Relaxed structures: Ia-3 Lu2O3(100) on P21/c TaON(100)

1 cell of Lu2O3(100) on 4 of TaON(100), with [010] along [010]; the film is strained by +1.1% and −1.7% in the plane and +0.4% along its normal. The learned potential PET-MAD placed the film on the substrate, for up to three pairs of terminations. DFT then relaxed up to 6 Å on each side of the interface, with the rest of the substrate held and the rest of the film rigid, and the same atoms of each slab alone.

The interface (64 Lu, 64 N, 160 O and 64 Ta atoms), relaxed in r2SCAN+rVV10:
352
Lattice="10.0627 0 0 0 10.3478 0 0 0 56" pbc="T T F"
O 1.169 0.209 6.84
O 6.2 0.209 6.84
O 1.349 2.797 6.839
O 6.38 2.797 6.839
O 1.169 5.383 6.84
O 6.2 5.383 6.84
O 1.349 7.971 6.839
O 6.38 7.971 6.839
Ta 2.157 1.402 7.981
Ta 7.189 1.402 7.981
Ta 0.357 3.987 7.984
Ta 5.389 3.987 7.984
Ta 2.157 6.575 7.981
Ta 7.189 6.575 7.981
Ta 0.357 9.161 7.984
Ta 5.389 9.161 7.984
N 3.767 0.172 8.572
N 8.798 0.172 8.572
N 3.779 2.757 8.575
N 8.811 2.757 8.575
N 3.767 5.346 8.572
N 8.798 5.346 8.572
N 3.779 7.931 8.575
N 8.811 7.931 8.575
N 1.295 0.059 9.326
N 6.326 0.059 9.326
N 1.22 2.645 9.327
N 6.251 2.645 9.327
N 1.295 5.233 9.326
N 6.326 5.233 9.326
N 1.22 7.819 9.327
N 6.251 7.819 9.327
Ta 4.754 1.399 9.941
Ta 9.785 1.399 9.941
Ta 2.793 3.986 9.939
Ta 7.824 3.986 9.939
Ta 4.754 6.573 9.941
Ta 9.785 6.573 9.941
Ta 2.793 9.16 9.939
Ta 7.824 9.16 9.939
O 3.395 2.288 11.067
O 8.427 2.288 11.067
O 4.152 4.875 11.066
O 9.183 4.875 11.066
O 3.395 7.462 11.067
O 8.427 7.462 11.067
O 4.152 10.049 11.066
O 9.183 10.049 11.066
O 0.857 1.373 11.72
O 5.889 1.373 11.72
O 1.659 3.96 11.718
O 6.691 3.96 11.718
O 0.857 6.547 11.72
O 5.889 6.547 11.72
O 1.659 9.134 11.718
O 6.691 9.134 11.718
Ta 2.291 2.242 12.824
Ta 7.322 2.242 12.824
Ta 0.225 4.829 12.824
Ta 5.256 4.829 12.824
Ta 2.291 7.416 12.824
Ta 7.322 7.416 12.824
Ta 0.225 10.003 12.824
Ta 5.256 10.003 12.824
N 3.742 0.995 13.555
N 8.773 0.995 13.555
N 3.805 3.582 13.555
N 8.837 3.582 13.555
N 3.742 6.169 13.555
N 8.773 6.169 13.555
N 3.805 8.756 13.555
N 8.837 8.756 13.555
N 1.29 0.886 14.114
N 6.321 0.886 14.114
N 1.226 3.473 14.114
N 6.257 3.473 14.114
N 1.29 6.06 14.114
N 6.321 6.06 14.114
N 1.226 8.647 14.114
N 6.257 8.647 14.114
Ta 4.807 2.226 14.845
Ta 9.838 2.226 14.845
Ta 2.74 4.813 14.845
Ta 7.772 4.813 14.845
Ta 4.807 7.4 14.845
Ta 9.838 7.4 14.845
Ta 2.74 9.987 14.845
Ta 7.772 9.987 14.845
O 4.168 0.496 15.97
O 9.199 0.496 15.97
O 3.379 3.083 15.97
O 8.411 3.083 15.97
O 4.168 5.67 15.97
O 9.199 5.67 15.97
O 3.379 8.257 15.97
O 8.411 8.257 15.97
O 0.864 2.208 16.587
O 5.895 2.208 16.587
O 1.652 4.795 16.587
O 6.683 4.795 16.587
O 0.864 7.382 16.587
O 5.895 7.382 16.587
O 1.652 9.969 16.587
O 6.683 9.969 16.587
Ta 0.225 0.478 17.711
Ta 5.256 0.478 17.711
Ta 2.291 3.065 17.711
Ta 7.322 3.065 17.711
Ta 0.225 5.652 17.711
Ta 5.256 5.652 17.711
Ta 2.291 8.239 17.711
Ta 7.322 8.239 17.711
N 3.742 1.818 18.443
N 8.773 1.818 18.443
N 3.805 4.405 18.443
N 8.837 4.405 18.443
N 3.742 6.992 18.443
N 8.773 6.992 18.443
N 3.805 9.579 18.443
N 8.837 9.579 18.443
N 1.29 1.709 19.002
N 6.321 1.709 19.002
N 1.226 4.296 19.002
N 6.257 4.296 19.002
N 1.29 6.883 19.002
N 6.321 6.883 19.002
N 1.226 9.47 19.002
N 6.257 9.47 19.002
Ta 2.74 0.463 19.733
Ta 7.772 0.463 19.733
Ta 4.807 3.049 19.733
Ta 9.838 3.049 19.733
Ta 2.74 5.636 19.733
Ta 7.772 5.636 19.733
Ta 4.807 8.223 19.733
Ta 9.838 8.223 19.733
O 4.201 1.314 20.819
O 9.206 1.317 20.849
O 3.362 3.902 20.846
O 9.209 6.497 20.842
O 8.407 9.077 20.842
O 8.404 3.912 20.853
O 4.145 6.505 20.884
O 3.388 9.072 20.866
O 1.653 0.44 21.443
O 6.696 0.441 21.483
O 0.865 3.029 21.5
O 5.896 3.034 21.488
O 1.646 5.602 21.515
O 6.664 5.612 21.486
O 0.898 8.196 21.471
O 5.88 8.198 21.487
Ta 0.264 1.29 22.582
Ta 5.26 1.292 22.574
Ta 2.26 3.895 22.623
Ta 7.271 3.911 22.594
Ta 0.258 6.517 22.605
Ta 5.257 6.482 22.633
Ta 7.338 9.045 22.586
Ta 2.295 9.065 22.639
N 3.814 0.093 23.192
N 3.712 2.626 23.194
N 8.813 7.813 23.206
N 8.864 0.062 23.301
N 8.751 2.653 23.27
N 3.776 5.197 23.278
N 8.868 5.216 23.251
N 3.785 7.807 23.534
N 1.257 10.32 23.821
N 6.283 5.14 23.939
N 1.27 7.726 23.924
N 6.38 7.712 23.858
N 6.296 10.328 23.929
N 1.229 2.539 24.011
N 6.267 2.561 23.987
N 1.231 5.12 24.073
Ta 2.831 1.307 24.522
Ta 7.827 1.287 24.52
Ta 4.707 3.894 24.55
Ta 7.894 6.551 24.518
Ta 9.689 3.903 24.569
Ta 2.716 6.473 24.675
Ta 4.864 9.13 24.69
Ta 9.814 9.119 24.783
O 3.77 2.536 25.702
O 8.892 7.577 25.728
O 3.46 10.15 25.675
O 8.86 2.422 25.831
O 8.519 4.933 25.756
O 4.16 5.242 25.806
O 8.433 10.249 25.764
O 5.383 8.368 26.236
O 2.815 7.289 26.308
O 0.798 9.573 26.271
Lu 9.705 0.711 27.432
Lu 4.955 6.734 27.494
Lu 7.781 3.839 27.727
Lu 2.455 9.028 27.655
O 6.003 5.083 28.332
O 9.3 2.466 28.55
O 6.378 7.779 28.641
O 3.935 10.323 28.6
O 1.048 7.674 28.654
O 8.541 10.057 28.718
O 1.214 0.118 28.841
O 6.581 2.547 28.937
O 3.719 7.596 28.937
O 8.72 5.087 29.047
Lu 5.144 9.04 29.785
Lu 5.271 3.838 29.936
Lu 7.278 6.427 29.884
Lu 9.982 8.959 29.866
Lu 2.809 0.994 29.992
Lu 7.852 1.223 29.976
Lu 2.188 6.647 30.026
Lu 9.941 3.757 30.097
O 3.771 5.25 30.86
O 6.341 0.12 30.972
O 1.331 2.359 30.956
O 8.765 7.514 30.968
O 4.089 2.441 31.163
O 6.505 4.832 31.282
O 1.034 5.188 31.276
O 3.604 9.973 31.334
O 8.626 2.789 31.351
O 6.013 7.65 31.391
O 1.422 8.037 31.355
O 9.104 10.331 31.438
Lu 2.571 3.809 32.095
Lu 7.548 8.984 32.159
Lu 5.047 0.882 32.489
Lu 0.02 1.543 32.531
Lu 5.05 6.087 32.476
Lu 0 6.758 32.512
Lu 7.555 3.824 32.899
Lu 2.536 8.995 32.899
O 6.005 2.476 33.632
O 9.119 5.162 33.633
O 4.08 7.65 33.631
O 0.983 10.335 33.63
O 1.468 2.786 33.742
O 3.595 4.849 33.742
O 8.634 7.985 33.738
O 6.493 10.002 33.738
O 3.753 0.109 34.075
O 8.77 2.357 34.076
O 6.359 5.282 34.075
O 1.312 7.524 34.075
Lu 2.2 1.222 35.079
Lu 7.231 1.222 35.079
Lu 0.018 3.82 35.078
Lu 5.048 3.819 35.079
Lu 2.865 6.414 35.081
Lu 7.899 6.415 35.078
Lu 0.017 8.992 35.08
Lu 5.049 8.991 35.08
O 8.784 0.113 36.084
O 3.737 2.354 36.085
O 1.33 5.281 36.084
O 6.344 7.523 36.084
O 6.498 2.789 36.415
O 8.631 4.851 36.417
O 3.602 7.982 36.421
O 1.462 10.003 36.422
O 0.974 2.478 36.526
O 4.089 5.162 36.526
O 9.112 7.65 36.528
O 6.015 10.335 36.528
Lu 2.534 3.82 37.302
Lu 7.563 8.991 37.311
Lu 5.043 1.567 37.648
Lu 0.021 6.07 37.648
Lu 0.02 0.897 37.654
Lu 5.043 6.74 37.654
Lu 7.564 3.818 37.991
Lu 2.533 8.993 38
O 9.111 2.477 38.774
O 6.015 5.161 38.773
O 0.974 7.65 38.776
O 4.088 10.336 38.776
O 3.602 2.811 38.881
O 1.462 4.828 38.881
O 6.5 7.96 38.885
O 8.627 10.023 38.885
O 1.327 0.108 39.218
O 6.343 2.35 39.218
O 8.784 5.283 39.218
O 3.738 7.531 39.219
Lu 2.867 1.241 40.221
Lu 7.897 1.24 40.223
Lu 0.017 3.817 40.223
Lu 5.048 3.819 40.223
Lu 2.199 6.396 40.222
Lu 7.231 6.396 40.222
Lu 0.016 8.993 40.222
Lu 5.05 8.994 40.221
O 6.362 0.107 41.227
O 1.312 2.349 41.227
O 3.753 5.287 41.227
O 8.768 7.528 41.228
O 8.633 2.808 41.564
O 6.493 4.829 41.565
O 1.467 7.963 41.558
O 3.6 10.025 41.56
O 4.081 2.477 41.671
O 0.984 5.161 41.671
O 6.005 7.651 41.669
O 9.12 10.336 41.669
Lu 2.53 3.819 42.44
Lu 7.563 8.994 42.459
Lu 5.045 0.931 42.822
Lu 0.008 1.566 42.819
Lu 5.053 6.074 42.819
Lu 0.02 6.708 42.825
Lu 7.564 3.821 43.146
Lu 2.532 8.995 43.203
O 6.013 2.509 43.93
O 9.112 5.133 43.932
O 1.428 2.842 43.991
O 3.633 4.8 43.991
O 0.986 0.004 44.103
O 4.083 7.638 44.101
O 8.64 7.951 44.058
O 6.486 10.036 44.057
O 3.736 0.083 44.399
O 8.755 2.31 44.356
O 6.374 5.333 44.354
O 1.332 7.557 44.399
Lu 2.223 1.468 45.348
Lu 2.84 6.177 45.348
Lu 9.96 8.937 45.341
Lu 5.165 9.054 45.342
Lu 7.23 1.334 45.437
Lu 7.894 6.309 45.439
Lu 9.99 3.712 45.548
Lu 5.133 3.931 45.545
O 3.874 2.34 46.256
O 1.192 5.301 46.254
O 6.517 7.709 46.293
O 8.613 10.285 46.285
O 1.111 2.459 46.8
O 6.523 2.796 46.769
O 8.608 4.85 46.776
O 3.957 5.187 46.798
O 9.29 7.748 47.068
O 5.843 10.252 47.064
Lu 7.565 9 47.47
Lu 5.072 1.776 47.86
Lu 2.531 3.824 47.949
Lu 10.059 5.874 47.859
O 3.795 2.653 49.092
O 1.266 4.989 49.095

The strained slab of Ia-3 Lu2O3(100) alone (64 Lu and 96 O atoms), relaxed in r2SCAN+rVV10:
160
Lattice="10.0627 0 0 0 10.3478 0 0 0 36" pbc="T T F"
O 3.795 7.852 6.656
O 1.299 10.159 6.656
Lu 2.547 9.006 7.804
Lu 0.016 0.713 7.853
Lu 5.079 6.951 7.853
Lu 7.579 3.832 8.239
O 9.294 2.586 8.662
O 5.864 5.078 8.663
O 3.969 0.006 8.931
O 1.126 7.656 8.931
O 6.504 7.957 8.958
O 8.653 10.054 8.957
O 1.215 0.14 9.448
O 6.566 2.571 9.44
O 8.591 5.091 9.441
O 3.88 7.523 9.448
Lu 10.02 8.915 10.168
Lu 5.137 9.095 10.168
Lu 7.914 1.149 10.278
Lu 7.242 6.513 10.278
Lu 2.856 0.999 10.356
Lu 9.952 3.767 10.373
Lu 5.205 3.895 10.373
Lu 2.238 6.662 10.355
O 6.386 0.15 11.323
O 1.338 2.403 11.279
O 3.756 5.258 11.279
O 8.77 7.512 11.323
O 4.088 2.468 11.573
O 8.654 2.786 11.644
O 6.503 4.876 11.644
O 1.007 5.194 11.573
O 1.439 8.029 11.697
O 3.655 9.98 11.697
O 6.036 7.681 11.758
O 9.121 10.329 11.758
Lu 2.547 3.83 12.456
Lu 7.579 9.005 12.518
Lu 0.019 6.763 12.85
Lu 5.075 0.899 12.85
Lu 0.039 1.552 12.853
Lu 5.056 6.11 12.853
Lu 7.579 3.831 13.227
Lu 2.547 9.004 13.239
O 0.999 -0.001 13.979
O 6.021 2.488 13.982
O 9.135 5.174 13.982
O 4.096 7.662 13.98
O 1.484 2.798 14.091
O 3.611 4.861 14.091
O 8.649 7.997 14.087
O 6.509 10.014 14.088
O 3.768 0.121 14.424
O 8.786 2.369 14.426
O 6.375 5.294 14.425
O 1.328 7.536 14.424
Lu 2.216 1.234 15.429
Lu 7.246 1.234 15.428
Lu 0.034 3.832 15.427
Lu 5.063 3.831 15.429
Lu 2.881 6.426 15.43
Lu 7.914 6.427 15.428
Lu 0.033 9.004 15.43
Lu 5.064 9.003 15.429
O 8.8 0.125 16.434
O 3.752 2.366 16.435
O 1.346 5.293 16.434
O 6.36 7.535 16.433
O 6.514 2.801 16.765
O 8.647 4.863 16.767
O 3.618 7.994 16.77
O 1.478 10.015 16.771
O 6.031 -0.001 16.878
O 0.989 2.49 16.876
O 4.104 5.174 16.875
O 9.128 7.662 16.877
Lu 2.55 3.832 17.651
Lu 7.578 9.003 17.66
Lu 0.035 0.909 18.003
Lu 5.059 1.579 17.998
Lu 0.036 6.082 17.997
Lu 5.059 6.753 18.003
Lu 7.579 3.83 18.34
Lu 2.549 9.005 18.349
O 4.103 0 19.125
O 9.127 2.489 19.123
O 6.03 5.173 19.122
O 0.989 7.662 19.125
O 3.618 2.823 19.23
O 1.477 4.84 19.231
O 6.516 7.972 19.234
O 8.642 10.035 19.234
O 1.343 0.12 19.568
O 6.359 2.362 19.567
O 8.8 5.295 19.567
O 3.754 7.543 19.569
Lu 2.883 1.253 20.571
Lu 7.912 1.252 20.573
Lu 0.033 3.829 20.572
Lu 5.064 3.83 20.573
Lu 2.215 6.408 20.571
Lu 7.247 6.408 20.572
Lu 0.032 9.005 20.572
Lu 5.065 9.006 20.57
O 6.378 0.119 21.577
O 1.328 2.361 21.576
O 3.769 5.299 21.577
O 8.784 7.54 21.578
O 8.649 2.82 21.913
O 6.509 4.841 21.914
O 1.483 7.975 21.908
O 3.615 10.037 21.91
O 9.136 0.001 22.018
O 4.096 2.489 22.02
O 1 5.173 22.02
O 6.021 7.663 22.019
Lu 2.546 3.831 22.789
Lu 7.579 9.006 22.808
Lu 5.061 0.943 23.172
Lu 0.024 1.578 23.169
Lu 5.069 6.086 23.168
Lu 0.035 6.72 23.174
Lu 7.58 3.833 23.495
Lu 2.548 9.008 23.552
O 6.029 2.521 24.279
O 1.443 2.854 24.341
O 3.649 4.812 24.34
O 9.128 5.145 24.282
O 8.655 7.963 24.407
O 6.502 10.048 24.406
O 1.001 0.017 24.453
O 4.099 7.65 24.451
O 3.751 0.095 24.748
O 8.771 2.322 24.706
O 6.39 5.345 24.704
O 1.348 7.569 24.748
Lu 2.239 1.48 25.697
Lu 2.856 6.189 25.697
Lu 9.975 8.949 25.69
Lu 5.181 9.066 25.692
Lu 7.246 1.346 25.786
Lu 7.91 6.321 25.788
Lu 10.006 3.724 25.897
Lu 5.149 3.943 25.894
O 3.89 2.352 26.606
O 1.208 5.312 26.604
O 6.533 7.721 26.643
O 8.629 10.297 26.634
O 1.127 2.471 27.15
O 6.538 2.808 27.118
O 8.623 4.862 27.125
O 3.973 5.199 27.147
O 9.306 7.76 27.417
O 5.859 10.264 27.413
Lu 7.58 9.012 27.82
Lu 5.088 1.788 28.209
Lu 0.012 5.886 28.208
Lu 2.547 3.836 28.299
O 3.811 2.665 29.441
O 1.282 5 29.444

The interface (64 Lu, 64 N, 160 O and 64 Ta atoms), relaxed in r2SCAN+rVV10:
352
Lattice="10.0627 0 0 0 10.3478 0 0 0 56" pbc="T T F"
O 1.169 0.209 6.948
O 6.2 0.209 6.948
O 1.349 2.797 6.947
O 6.38 2.797 6.947
O 1.169 5.383 6.948
O 6.2 5.383 6.948
O 1.349 7.971 6.947
O 6.38 7.971 6.947
Ta 2.157 1.402 8.089
Ta 7.189 1.402 8.089
Ta 0.357 3.987 8.093
Ta 5.389 3.987 8.093
Ta 2.157 6.575 8.089
Ta 7.189 6.575 8.089
Ta 0.357 9.161 8.093
Ta 5.389 9.161 8.093
N 3.767 0.172 8.68
N 8.798 0.172 8.68
N 3.779 2.757 8.683
N 8.811 2.757 8.683
N 3.767 5.346 8.68
N 8.798 5.346 8.68
N 3.779 7.931 8.683
N 8.811 7.931 8.683
N 1.295 0.059 9.434
N 6.326 0.059 9.434
N 1.22 2.645 9.435
N 6.251 2.645 9.435
N 1.295 5.233 9.434
N 6.326 5.233 9.434
N 1.22 7.819 9.435
N 6.251 7.819 9.435
Ta 4.754 1.399 10.049
Ta 9.785 1.399 10.049
Ta 2.793 3.986 10.047
Ta 7.824 3.986 10.047
Ta 4.754 6.573 10.049
Ta 9.785 6.573 10.049
Ta 2.793 9.16 10.047
Ta 7.824 9.16 10.047
O 3.395 2.288 11.175
O 8.427 2.288 11.175
O 4.152 4.875 11.174
O 9.183 4.875 11.174
O 3.395 7.462 11.175
O 8.427 7.462 11.175
O 4.152 10.049 11.174
O 9.183 10.049 11.174
O 0.857 1.373 11.828
O 5.889 1.373 11.828
O 1.659 3.96 11.826
O 6.691 3.96 11.826
O 0.857 6.547 11.828
O 5.889 6.547 11.828
O 1.659 9.134 11.826
O 6.691 9.134 11.826
Ta 2.291 2.242 12.932
Ta 7.322 2.242 12.932
Ta 0.225 4.829 12.932
Ta 5.256 4.829 12.932
Ta 2.291 7.416 12.932
Ta 7.322 7.416 12.932
Ta 0.225 10.003 12.932
Ta 5.256 10.003 12.932
N 3.742 0.995 13.663
N 8.773 0.995 13.663
N 3.805 3.582 13.663
N 8.837 3.582 13.663
N 3.742 6.169 13.663
N 8.773 6.169 13.663
N 3.805 8.756 13.663
N 8.837 8.756 13.663
N 1.29 0.886 14.222
N 6.321 0.886 14.222
N 1.226 3.473 14.222
N 6.257 3.473 14.222
N 1.29 6.06 14.222
N 6.321 6.06 14.222
N 1.226 8.647 14.222
N 6.257 8.647 14.222
Ta 4.807 2.226 14.953
Ta 9.838 2.226 14.953
Ta 2.74 4.813 14.953
Ta 7.772 4.813 14.953
Ta 4.807 7.4 14.953
Ta 9.838 7.4 14.953
Ta 2.74 9.987 14.953
Ta 7.772 9.987 14.953
O 4.168 0.496 16.078
O 9.199 0.496 16.078
O 3.379 3.083 16.078
O 8.411 3.083 16.078
O 4.168 5.67 16.078
O 9.199 5.67 16.078
O 3.379 8.257 16.078
O 8.411 8.257 16.078
O 0.864 2.208 16.695
O 5.895 2.208 16.695
O 1.652 4.795 16.695
O 6.683 4.795 16.695
O 0.864 7.382 16.695
O 5.895 7.382 16.695
O 1.652 9.969 16.695
O 6.683 9.969 16.695
Ta 0.225 0.478 17.82
Ta 5.256 0.478 17.82
Ta 2.291 3.065 17.82
Ta 7.322 3.065 17.82
Ta 0.225 5.652 17.82
Ta 5.256 5.652 17.82
Ta 2.291 8.239 17.82
Ta 7.322 8.239 17.82
N 3.742 1.818 18.551
N 8.773 1.818 18.551
N 3.805 4.405 18.551
N 8.837 4.405 18.551
N 3.742 6.992 18.551
N 8.773 6.992 18.551
N 3.805 9.579 18.551
N 8.837 9.579 18.551
N 1.29 1.709 19.11
N 6.321 1.709 19.11
N 1.226 4.296 19.11
N 6.257 4.296 19.11
N 1.29 6.883 19.11
N 6.321 6.883 19.11
N 1.226 9.47 19.11
N 6.257 9.47 19.11
Ta 2.74 0.463 19.841
Ta 7.772 0.463 19.841
Ta 4.807 3.049 19.841
Ta 9.838 3.049 19.841
Ta 2.74 5.636 19.841
Ta 7.772 5.636 19.841
Ta 4.807 8.223 19.841
Ta 9.838 8.223 19.841
O 9.203 6.487 20.948
O 8.388 9.077 20.948
O 4.184 1.319 20.956
O 9.205 1.32 20.964
O 3.37 3.906 20.953
O 8.405 3.905 20.968
O 4.158 6.505 20.974
O 3.378 9.081 20.959
O 0.888 8.194 21.54
O 1.656 0.447 21.594
O 6.668 0.434 21.608
O 0.871 3.02 21.622
O 5.904 3.025 21.602
O 1.65 5.597 21.584
O 6.651 5.606 21.621
O 5.879 8.201 21.604
Ta 0.28 1.308 22.711
Ta 5.295 1.32 22.729
Ta 2.272 3.911 22.734
Ta 7.268 3.901 22.72
Ta 0.289 6.481 22.683
Ta 5.229 6.479 22.747
Ta 2.284 9.06 22.702
Ta 7.273 9.061 22.697
N 8.834 0.043 23.324
N 3.726 2.628 23.321
N 3.795 5.207 23.346
N 8.76 7.806 23.293
N 3.848 0.061 23.363
N 8.776 2.632 23.38
N 8.819 5.233 23.351
N 3.743 7.843 23.444
N 1.26 7.745 23.927
N 6.326 2.562 24.089
N 1.204 5.126 24.07
N 6.274 5.149 24.128
N 6.323 7.742 24.068
N 1.247 10.311 24.05
N 6.326 10.328 24.136
N 1.253 2.541 24.153
Ta 9.726 3.935 24.649
Ta 7.861 6.522 24.627
Ta 9.778 9.05 24.599
Ta 2.872 1.338 24.694
Ta 7.894 1.272 24.662
Ta 4.671 3.928 24.678
Ta 4.722 9.107 24.717
Ta 2.822 6.559 24.957
O 3.93 2.421 25.805
O 8.981 7.637 25.785
O 3.466 10.124 25.832
O 8.957 10.337 25.837
O 8.867 2.523 25.94
O 3.709 5.021 25.874
O 8.675 5.088 25.878
O 4.135 7.678 25.904
O 1.664 6.962 26.325
Lu 0.061 1.168 27.519
Lu 9.981 6.478 27.544
Lu 2.783 8.473 27.741
Lu 7.704 3.538 27.781
O 6.209 2.209 28.341
O 0.972 9.842 28.256
O 1.478 2.288 28.473
O 9.371 4.753 28.497
O 6.688 9.528 28.534
O 4.128 7.122 28.566
O 8.735 7.505 28.702
O 8.836 2.026 28.85
O 1.402 7.206 28.94
O 6.588 4.795 28.966
O 3.709 9.808 29.009
Lu 7.224 0.761 29.724
Lu 5.271 8.543 29.711
Lu 2.375 0.807 29.837
Lu 0.192 3.414 29.931
Lu 5.305 3.353 29.874
Lu 0.046 8.639 29.909
Lu 7.974 6.016 29.989
Lu 2.975 6.178 30.001
O 3.869 1.973 30.843
O 1.455 4.873 30.885
O 6.471 7.133 30.948
O 8.853 10.134 30.857
O 6.587 2.413 31.208
O 8.796 4.416 31.247
O 4.207 4.771 31.17
O 1.541 9.642 31.2
O 1.148 2.081 31.338
O 3.717 7.581 31.294
O 6.095 9.952 31.285
O 9.223 7.292 31.404
Lu 2.679 3.43 32.087
Lu 7.642 8.645 32.097
Lu 0.121 0.512 32.431
Lu 5.163 1.163 32.428
Lu 0.137 5.679 32.463
Lu 5.167 6.363 32.45
Lu 7.682 3.42 32.797
Lu 2.639 8.628 32.79
O 9.234 2.091 33.568
O 6.12 4.777 33.568
O 1.098 7.266 33.565
O 4.195 9.951 33.566
O 3.71 2.405 33.677
O 1.583 4.468 33.677
O 6.608 7.599 33.674
O 8.748 9.616 33.673
O 6.474 1.971 34.011
O 8.884 4.896 34.012
O 3.868 7.144 34.01
O 1.427 10.077 34.01
Lu 2.98 0.839 35.016
Lu 8.013 0.838 35.014
Lu 0.133 3.433 35.013
Lu 5.162 3.434 35.015
Lu 2.315 6.032 35.015
Lu 7.345 6.031 35.014
Lu 0.132 8.609 35.016
Lu 5.163 8.61 35.015
O 1.445 1.972 36.02
O 3.852 4.899 36.021
O 8.899 7.14 36.02
O 6.459 10.079 36.019
O 8.746 2.402 36.352
O 6.613 4.465 36.351
O 1.577 7.598 36.357
O 3.717 9.619 36.356
O 4.203 2.091 36.461
O 1.089 4.776 36.462
O 6.13 7.266 36.464
O 9.227 9.951 36.463
Lu 2.649 3.433 37.237
Lu 7.677 8.61 37.246
Lu 5.158 0.513 37.589
Lu 0.135 1.183 37.583
Lu 5.158 5.686 37.584
Lu 0.134 6.356 37.589
Lu 7.678 3.435 37.926
Lu 2.648 8.608 37.935
O 6.129 2.092 38.708
O 9.226 4.777 38.709
O 4.202 7.265 38.711
O 1.088 9.951 38.711
O 1.576 2.425 38.817
O 3.717 4.442 38.816
O 8.741 7.578 38.82
O 6.615 9.642 38.821
O 8.899 1.97 39.153
O 6.458 4.903 39.153
O 1.442 7.145 39.154
O 3.853 10.07 39.155
Lu 2.314 0.857 40.157
Lu 7.346 0.858 40.158
Lu 0.132 3.436 40.158
Lu 5.163 3.435 40.159
Lu 2.982 6.012 40.157
Lu 8.011 6.013 40.159
Lu 0.131 8.608 40.158
Lu 5.164 8.607 40.156
O 3.868 1.966 41.163
O 1.427 4.905 41.162
O 6.476 7.146 41.163
O 8.883 10.073 41.164
O 6.608 2.424 41.5
O 8.748 4.445 41.499
O 3.714 7.576 41.495
O 1.582 9.638 41.494
O 1.099 2.092 41.606
O 4.196 4.777 41.606
O 9.235 7.265 41.604
O 6.12 9.95 41.605
Lu 2.652 3.424 42.411
Lu 7.66 8.612 42.412
Lu 0.105 0.555 42.744
Lu 0.118 5.684 42.743
Lu 5.165 1.17 42.767
Lu 5.167 6.347 42.764
Lu 7.732 3.394 43.11
Lu 2.645 8.628 43.09
O 9.293 2.111 43.915
O 1.574 4.473 43.927
O 6.141 4.744 43.851
O 4.203 9.931 43.893
O 3.742 2.415 43.991
O 1.091 7.29 43.976
O 6.576 7.595 44.038
O 8.73 9.652 43.961
O 6.497 1.884 44.309
O 8.88 4.952 44.279
O 1.422 10.094 44.289
O 3.841 7.165 44.369
Lu 2.242 5.904 45.234
Lu 0 8.728 45.242
Lu 5.299 3.381 45.348
Lu 2.849 0.945 45.35
Lu 7.379 5.974 45.356
Lu 5.096 8.593 45.372
Lu 8.106 0.999 45.539
Lu 0.01 3.5 45.589
O 3.845 4.86 46.206
O 8.812 7.285 46.232
O 1.529 2.192 46.338
O 8.491 2.663 46.566
O 6.506 4.577 46.684
O 3.671 9.697 46.706
O 6.49 10.106 46.666
O 4.272 2.1 46.829
O 1.144 4.986 46.764
O 9.253 9.901 46.789
O 6.011 7.393 47.041
Lu 7.819 8.579 47.439
Lu 2.615 3.66 47.523
Lu 4.915 0.48 47.77
Lu 5.106 5.538 47.77
O 3.894 4.423 48.978
